Relaxed structures: P63/mmc WB2(0001) on F-43m ZnS(110)

10 cells of WB2(0001) on 4 of ZnS(110), with [1-100] along [001]; the film is strained by +3.1% and +1.1% in the plane and −1.0% along its normal. The learned potential PET-MAD placed the film on the substrate, for up to three pairs of terminations. DFT then relaxed up to 6 Å on each side of the interface, with the rest of the substrate held and the rest of the film rigid, and the same atoms of each slab alone.

The interface (80 B, 40 S, 40 W and 40 Zn atoms), relaxed in r2SCAN+rVV10:
200
Lattice="0 5.3705 0 -15.19 0 0 0 0 44.8" pbc="T T F"
S -11.394 4.121 6.652
S -7.597 4.121 6.652
S -3.799 4.121 6.652
S -0.002 4.121 6.652
Zn -13.294 3.067 7.217
Zn -9.497 3.067 7.217
Zn -5.699 3.067 7.217
Zn -1.902 3.067 7.217
Zn -15.188 5.366 8.592
Zn -11.391 5.366 8.592
Zn -7.593 5.366 8.592
Zn -3.796 5.366 8.592
S -13.29 1.343 8.694
S -9.493 1.343 8.694
S -5.695 1.343 8.694
S -1.898 1.343 8.694
Zn -13.29 2.696 10.6
Zn -9.493 2.696 10.6
Zn -5.695 2.696 10.6
Zn -1.898 2.696 10.6
S -11.391 4.047 10.551
S -7.594 4.047 10.551
S -3.796 4.047 10.551
S 0.001 4.047 10.551
Zn -11.393 0 12.471
Zn -7.595 0 12.471
Zn -3.798 0 12.471
Zn 0 0 12.471
S -13.291 1.343 12.471
S -9.494 1.343 12.471
S -5.696 1.343 12.471
S -1.899 1.343 12.471
Zn -13.291 2.685 14.37
Zn -9.494 2.685 14.37
Zn -5.696 2.685 14.37
Zn -1.899 2.685 14.37
S -11.393 4.028 14.37
S -7.595 4.028 14.37
S -3.798 4.028 14.37
S 0 4.028 14.37
Zn -11.393 0 16.268
Zn -7.595 0 16.268
Zn -3.798 0 16.268
Zn 0 0 16.268
S -13.291 1.343 16.268
S -9.494 1.343 16.268
S -5.696 1.343 16.268
S -1.899 1.343 16.268
Zn -13.291 2.685 18.167
Zn -9.494 2.685 18.167
Zn -5.696 2.685 18.167
Zn -1.899 2.685 18.167
S -11.393 4.028 18.167
S -7.595 4.028 18.167
S -3.798 4.028 18.167
S 0 4.028 18.167
Zn -11.381 0.073 19.985
Zn -7.605 0.073 19.985
S -13.296 1.341 20.091
S -5.69 1.34 20.091
S -1.898 1.277 20.064
S -9.493 1.396 20.084
Zn -15.185 5.342 20.085
Zn -3.801 5.342 20.085
Zn -9.492 2.773 21.95
S -3.793 3.847 21.871
S -0.001 3.848 21.872
S -11.358 4.141 21.864
S -7.625 4.141 21.864
Zn -13.169 2.695 21.98
Zn -5.814 2.694 21.98
Zn -1.897 2.476 22.066
Zn -11.124 4.91 23.991
Zn -7.859 4.909 23.991
Zn -15.161 4.386 24.053
Zn -3.82 4.384 24.053
S -1.896 1.352 24.171
S -12.733 2.106 24.25
S -6.25 2.106 24.25
S -9.491 2.146 24.268
W -9.491 0.39 25.95
W -11.067 3.019 25.917
W -7.916 3.019 25.917
W -12.644 0.414 25.995
W -6.339 0.414 25.995
W -3.354 0.512 26.048
W -0.438 0.512 26.048
W -1.896 3.041 25.975
W -14.029 3.118 26.041
W -4.954 3.119 26.041
B -9.491 2.144 27.444
B -11.035 4.839 27.434
B -7.948 4.839 27.434
B -12.548 2.162 27.488
B -6.434 2.162 27.488
B -3.409 2.23 27.519
B -0.384 2.23 27.519
B -14.085 4.879 27.519
B -4.898 4.88 27.519
B -1.896 4.894 27.495
B -12.535 0.38 28.131
B -9.491 0.356 28.1
B -6.447 0.38 28.131
B -11.011 3.07 28.106
B -7.971 3.07 28.106
B -1.896 3.124 28.137
B -3.409 0.416 28.166
B -0.383 0.417 28.166
B -14.056 3.112 28.159
B -4.926 3.113 28.159
W -12.525 2.171 29.72
W -9.491 2.166 29.685
W -6.458 2.171 29.72
W -11.007 4.846 29.73
W -7.975 4.846 29.73
W -1.896 4.875 29.743
W -3.404 2.189 29.754
W -0.389 2.189 29.754
W -14.055 4.865 29.759
W -4.927 4.865 29.759
B -12.529 0.383 31.299
B -9.491 0.383 31.299
B -6.453 0.383 31.299
B -3.415 0.383 31.299
B -0.377 0.383 31.299
B -14.048 1.277 31.298
B -11.01 1.277 31.298
B -7.972 1.277 31.298
B -4.934 1.277 31.298
B -1.896 1.277 31.298
B -14.048 3.068 31.299
B -11.01 3.068 31.299
B -7.972 3.068 31.299
B -4.934 3.068 31.299
B -1.896 3.068 31.299
B -12.529 3.963 31.298
B -9.491 3.963 31.298
B -6.453 3.963 31.298
B -3.415 3.963 31.298
B -0.377 3.963 31.298
W -12.529 2.175 32.858
W -9.491 2.175 32.858
W -6.453 2.175 32.858
W -3.415 2.175 32.858
W -0.377 2.175 32.858
W -14.048 4.86 32.858
W -11.01 4.86 32.858
W -7.972 4.86 32.858
W -4.934 4.86 32.858
W -1.896 4.86 32.858
B -12.529 0.394 34.416
B -9.491 0.394 34.416
B -6.453 0.394 34.416
B -3.415 0.394 34.416
B -0.377 0.394 34.416
B -14.048 3.079 34.416
B -11.01 3.079 34.416
B -7.972 3.079 34.416
B -4.934 3.079 34.416
B -1.896 3.079 34.416
B -12.528 2.175 35.067
B -9.49 2.175 35.067
B -6.452 2.175 35.067
B -3.414 2.175 35.067
B -0.376 2.175 35.067
B -14.047 4.861 35.067
B -11.009 4.861 35.067
B -7.971 4.861 35.067
B -4.933 4.861 35.067
B -1.895 4.861 35.067
W -12.525 0.392 36.647
W -9.487 0.392 36.647
W -6.449 0.392 36.647
W -3.411 0.392 36.647
W -0.373 0.392 36.647
W -14.044 3.077 36.647
W -11.006 3.077 36.647
W -7.968 3.077 36.647
W -4.93 3.077 36.647
W -1.892 3.077 36.647
B -14.045 1.294 38.181
B -11.007 1.294 38.181
B -7.969 1.294 38.181
B -4.931 1.294 38.181
B -1.893 1.294 38.181
B -12.528 2.187 38.197
B -9.489 2.187 38.197
B -6.452 2.187 38.197
B -3.414 2.187 38.197
B -0.376 2.187 38.197
B -12.526 3.98 38.181
B -9.488 3.98 38.181
B -6.45 3.98 38.181
B -3.412 3.98 38.181
B -0.374 3.98 38.181
B -14.046 4.872 38.197
B -11.008 4.872 38.197
B -7.971 4.872 38.197
B -4.933 4.872 38.197
B -1.895 4.872 38.197

The strained slab of P63/mmc WB2(0001) alone (80 B and 40 W atoms), relaxed in r2SCAN+rVV10:
120
Lattice="0 5.3705 0 -15.19 0 0 0 0 25.6" pbc="T T F"
W -12.529 0.356 6.692
W -9.491 0.356 6.692
W -6.453 0.356 6.692
W -3.415 0.356 6.692
W -0.377 0.356 6.692
W -14.048 3.041 6.692
W -11.01 3.041 6.692
W -7.972 3.041 6.692
W -4.934 3.041 6.692
W -1.896 3.041 6.692
B -12.529 2.134 8.162
B -9.491 2.134 8.162
B -6.453 2.134 8.162
B -3.415 2.134 8.162
B -0.377 2.134 8.162
B -14.048 4.819 8.162
B -11.01 4.819 8.162
B -7.972 4.819 8.162
B -4.934 4.819 8.162
B -1.896 4.819 8.162
B -12.529 0.347 8.801
B -9.491 0.347 8.801
B -6.453 0.347 8.801
B -3.416 0.347 8.801
B -0.378 0.347 8.801
B -14.048 3.032 8.801
B -11.01 3.032 8.801
B -7.972 3.032 8.801
B -4.934 3.032 8.801
B -1.897 3.032 8.801
W -12.529 2.133 10.416
W -9.491 2.133 10.416
W -6.453 2.133 10.416
W -3.415 2.133 10.416
W -0.377 2.133 10.416
W -14.048 4.819 10.416
W -11.01 4.819 10.416
W -7.972 4.819 10.416
W -4.934 4.819 10.416
W -1.896 4.819 10.416
B -12.529 0.338 11.979
B -9.491 0.338 11.979
B -6.453 0.338 11.979
B -3.415 0.338 11.979
B -0.377 0.338 11.979
B -14.048 1.233 11.979
B -11.01 1.233 11.979
B -7.972 1.233 11.979
B -4.934 1.233 11.979
B -1.896 1.233 11.979
B -14.048 3.023 11.979
B -11.01 3.023 11.979
B -7.972 3.023 11.979
B -4.934 3.023 11.979
B -1.896 3.023 11.979
B -12.529 3.918 11.979
B -9.491 3.918 11.979
B -6.453 3.918 11.979
B -3.415 3.918 11.979
B -0.377 3.918 11.979
W -12.529 2.131 13.539
W -9.491 2.131 13.539
W -6.453 2.131 13.539
W -3.415 2.131 13.539
W -0.377 2.131 13.539
W -14.048 4.816 13.539
W -11.01 4.816 13.539
W -7.972 4.816 13.539
W -4.934 4.816 13.539
W -1.896 4.816 13.539
B -12.529 0.35 15.097
B -9.491 0.35 15.097
B -6.453 0.35 15.097
B -3.415 0.35 15.097
B -0.377 0.35 15.097
B -14.048 3.035 15.097
B -11.01 3.035 15.097
B -7.972 3.035 15.097
B -4.934 3.035 15.097
B -1.896 3.035 15.097
B -12.528 2.131 15.748
B -9.49 2.131 15.748
B -6.452 2.131 15.748
B -3.414 2.131 15.748
B -0.376 2.131 15.748
B -14.047 4.816 15.748
B -11.009 4.816 15.748
B -7.971 4.816 15.748
B -4.933 4.816 15.748
B -1.895 4.816 15.748
W -12.525 0.347 17.328
W -9.487 0.347 17.328
W -6.449 0.347 17.328
W -3.411 0.347 17.328
W -0.373 0.347 17.328
W -14.044 3.033 17.328
W -11.006 3.033 17.328
W -7.968 3.033 17.328
W -4.93 3.033 17.328
W -1.892 3.033 17.328
B -14.045 1.25 18.861
B -11.007 1.25 18.861
B -7.969 1.25 18.861
B -4.931 1.25 18.861
B -1.893 1.25 18.861
B -12.528 2.143 18.878
B -9.49 2.143 18.878
B -6.452 2.143 18.878
B -3.414 2.143 18.878
B -0.376 2.143 18.878
B -12.526 3.935 18.861
B -9.488 3.935 18.861
B -6.45 3.935 18.861
B -3.412 3.935 18.861
B -0.374 3.935 18.861
B -14.047 4.828 18.878
B -11.009 4.828 18.878
B -7.971 4.828 18.878
B -4.933 4.828 18.878
B -1.895 4.828 18.878
